Relaxed surfaces of Cd4Te2SeS (I-4)

Miller indices refer to the conventional cell with roughly a = 6.2 Å, c = 12.4 Å. A slab's termination, or an adsorbate's site, needn't be the most stable one. Unless it was free, the lattice is the bulk crystal's, which may come from another functional.

A (110) slab (20 Cd, 5 S, 5 Se and 10 Te atoms), relaxed in r2SCAN+rVV10 with the first 16 atoms held:
40
Lattice="7.6338 0 0 -2.5198 7.206 0 0 0 34.5213" pbc="T T F"
Cd 3.74 2.644 13.752
Se 3.817 0 13.915
Te -1.26 3.603 13.915
Cd -1.224 6.406 14.077
Cd 2.69 6.417 16.026
S 0 0 16.124
Te 2.557 3.603 16.124
Cd -0.055 2.549 16.221
Cd -1.337 6.247 18.171
Te 3.817 0 18.333
Se -1.26 3.603 18.333
Cd 3.853 2.803 18.495
Cd 0.133 2.814 20.444
Te 0 0 20.542
S 2.557 3.603 20.542
Cd 2.502 6.152 20.639
Te 2.707 3.464 7.018
S -2.442 7.165 7.215
Cd 3.036 6.096 7.756
Cd 0.318 2.34 7.856
Cd -1.315 6.234 9.257
Cd 3.797 2.835 9.53
Se 6.368 3.594 9.504
Te 3.808 0.008 9.56
Cd 0.136 2.802 11.63
S 2.574 3.584 11.67
Te -2.491 7.184 11.685
Cd 2.529 6.133 11.839
Cd 3.782 2.609 22.533
Te -1.222 3.572 22.791
Se 1.333 7.176 22.804
Cd -1.209 6.391 22.876
Te 2.539 3.61 24.85
S -2.504 7.19 24.949
Cd 2.663 6.434 25.023
Cd -0.044 2.539 25.182
Cd -0.95 6.001 26.52
Cd 4.253 2.475 26.666
Se -1.142 3.548 27.341
Te 1.43 7.068 27.459

A (102) slab (32 Cd, 8 S, 8 Se and 16 Te atoms), relaxed in r2SCAN+rVV10 with the first 19 atoms held:
64
Lattice="6.2482 0 0 0 17.6403 0 0 0 30.0744" pbc="T T F"
Cd 4.503 11.002 11.813
Cd 4.732 6.443 11.859
Cd 1.516 4.49 13.805
Te 3.124 2.181 13.96
Se 3.124 6.591 13.96
Cd 1.746 8.854 13.954
S 3.124 11.001 13.96
Te 3.124 15.411 13.96
Cd 1.378 17.609 14.018
Cd 1.608 13.05 14.064
Cd 4.64 11.097 16.01
Te 0 4.378 16.165
Cd 4.503 6.576 16.223
Te 0 8.788 16.165
Se 0 13.198 16.165
Cd 4.87 15.461 16.159
S 0 17.608 16.165
Cd 4.732 2.017 16.269
Cd 1.516 0.064 18.215
Te 0.104 13.182 7.023
Te 0.171 17.568 7.047
Se 0.196 4.465 7.185
S 0.082 8.822 7.297
Cd 5.197 2.288 7.783
Cd 5.271 6.659 7.857
Cd 4.962 15.398 7.93
Cd 5.14 10.887 7.958
Cd 1.523 8.925 9.35
Cd 1.64 13.279 9.365
Cd 1.368 4.386 9.536
Cd 1.579 17.444 9.471
Te 3.118 2.171 9.59
Te 3.104 6.608 9.573
Se 3.098 11.047 9.562
S 3.111 15.384 9.597
Cd 4.66 15.524 11.641
S 0.016 4.387 11.731
Te 0.013 8.804 11.748
Te 0.027 13.206 11.713
Se 0.055 17.613 11.693
Cd 4.891 2.222 11.781
Cd 1.793 4.452 18.316
Se 3.145 2.164 18.384
S 3.175 6.597 18.428
Cd 1.617 8.63 18.44
Te 3.173 10.979 18.425
Cd 1.399 13.159 18.395
Te 3.136 15.392 18.379
Te 0.008 4.398 20.506
Se 6.236 8.807 20.539
S 6.234 13.188 20.534
Cd 4.6 6.691 20.598
Te 6.242 17.553 20.57
Cd 4.562 2.157 20.659
Cd 4.808 11.061 20.755
Cd 4.678 15.216 20.76
Cd 1.902 13.288 22.127
Cd 2.196 17.621 22.246
Cd 2.081 4.228 22.318
Cd 1.931 8.785 22.256
S 3.275 2.124 22.816
Se 3.229 15.358 22.944
Te 3.325 6.562 23.093
Te 3.247 11.072 23.084
